Relaxed crystal structures

Ta3C2 (P63mc), relaxed in r2SCAN:
{"group": "P6_3mc", "cell": {"a": 3.134, "c": 14.997}, "sites": [["Ta", "2a", 0, 0, 0], ["Ta", "2b", "1/3", "2/3", 0.1687], ["Ta", "2b", "1/3", "2/3", 0.8352], ["C", "2b", "1/3", "2/3", 0.5795], ["C", "2a", 0, 0, 0.2546]]}

Ta3C2 (R3m), relaxed in r2SCAN:
{"group": "R3m", "cell": {"a": 3.124, "c": 22.684}, "sites": [["Ta", "3a", 0, 0, 0], ["Ta", "3a", 0, 0, 0.778], ["Ta", "3a", 0, 0, 0.2237], ["C", "3a", 0, 0, 0.3856], ["C", "3a", 0, 0, 0.5056]]}

Ta3C2 (P-3m1), relaxed in r2SCAN:
{"group": "P-3m1", "cell": {"a": 3.131, "c": 7.544}, "sites": [["Ta", "1a", 0, 0, 0], ["Ta", "2d", "1/3", "2/3", 0.3315], ["C", "2d", "1/3", "2/3", 0.8256]]}

Ta2C (P63mc), relaxed in r2SCAN:
{"group": "P6_3mc", "cell": {"a": 3.106, "c": 19.871}, "sites": [["Ta", "2b", "1/3", "2/3", 0], ["Ta", "2a", 0, 0, 0.1259], ["Ta", "2b", "1/3", "2/3", 0.2497], ["Ta", "2a", 0, 0, 0.3754], ["C", "2b", "1/3", "2/3", 0.5626], ["C", "2b", "1/3", "2/3", 0.811]]}

Ta2C (Cmce), relaxed in r2SCAN:
{"group": "Cmce", "cell": {"a": 3.138, "b": 5.341, "c": 19.778}, "sites": [["Ta", "8f", 0, 0.1731, 0.0619], ["Ta", "8f", 0, 0.8331, 0.1883], ["C", "8f", 0, 0.5039, 0.124]]}

Ta2C (P63mc), relaxed in r2SCAN:
{"group": "P6_3mc", "cell": {"a": 3.107, "c": 29.758}, "sites": [["Ta", "2b", "1/3", "2/3", 0], ["Ta", "2a", 0, 0, 0.0842], ["Ta", "2b", "1/3", "2/3", 0.1663], ["Ta", "2a", 0, 0, 0.2504], ["Ta", "2b", "1/3", "2/3", 0.333], ["Ta", "2a", 0, 0, 0.417], ["C", "2b", "1/3", "2/3", 0.5419], ["C", "2b", "1/3", "2/3", 0.7083], ["C", "2b", "1/3", "2/3", 0.8739]]}
